Relaxed surfaces of Zn3Be9As4Te6 (C222)

Miller indices refer to the conventional cell with roughly a = 5.6 Å, b = 28.1 Å, c = 5.6 Å. A slab's termination, or an adsorbate's site, needn't be the most stable one. Unless it was free, the lattice is the bulk crystal's, which may come from another functional.

A (061) slab (12 As, 27 Be, 18 Te and 9 Zn atoms), relaxed in r2SCAN with the first 26 atoms held:
66
Lattice="5.599 0 0 -2.7995 21.8981 0 0 0 25.0372" pbc="T T F"
As 1.307 6.402 10.529
Zn 0 4.294 10.722
Zn 2.799 4.294 10.722
As 1.307 2.186 10.916
Be 2.799 0.371 11.049
Te -1.389 20.283 11.222
Be 0 18.297 11.435
Te -1.4 16.311 11.616
Be 0 14.32 11.825
Te -1.41 12.331 12.003
As 4.292 8.406 12.206
Be 0 10.363 12.193
Be 0 6.441 12.519
Zn 2.799 6.441 12.519
Be 0 2.519 12.844
As 4.292 4.475 12.832
Te 4.189 0.55 13.034
Be 2.799 20.459 13.212
Te 1.4 18.468 13.421
Be 2.799 16.483 13.603
Te 1.41 14.496 13.815
Be 2.799 12.511 13.988
As 1.307 10.696 14.121
Zn 0 8.587 14.315
Zn 2.799 8.587 14.315
As 1.307 6.479 14.508
As -1.718 19.739 7.076
Te -1.526 15.917 7.47
Te -1.492 11.957 7.845
Zn -0.125 21.19 7.799
Be -0.54 18.074 7.865
Te 4.059 8.015 8.216
Be -0.391 14.026 8.285
As 4.466 4.1 8.507
Be -0.395 10.052 8.688
Zn 2.894 2.284 9.023
Be -0.373 6.158 9.035
Be 2.982 19.947 9.077
As 4.252 0.301 9.241
Be -0.202 2.188 9.274
Te 1.352 18.132 9.409
Be 2.807 16.149 9.547
Te 1.408 14.148 9.829
Be 2.838 12.175 9.934
Te 1.423 10.186 10.234
Be 2.816 8.201 10.314
Be 2.816 4.68 14.724
Te 1.423 2.695 14.803
Be 2.838 0.707 15.103
Te -1.391 20.631 15.207
Be 0.008 18.631 15.491
Te -1.447 16.647 15.627
Be -0.202 10.694 15.763
As -1.345 12.58 15.794
Be -0.374 6.723 16.003
Zn 2.897 10.597 16.013
Be 0.183 14.833 15.96
Be 5.204 2.83 16.349
As 4.467 8.781 16.531
Te 4.059 4.866 16.822
Be 2.409 20.754 16.752
Te 4.108 0.924 17.192
Zn 2.677 13.59 17.237
Be 2.259 16.706 17.171
Te 1.273 18.863 17.567
As 1.083 15.041 17.96
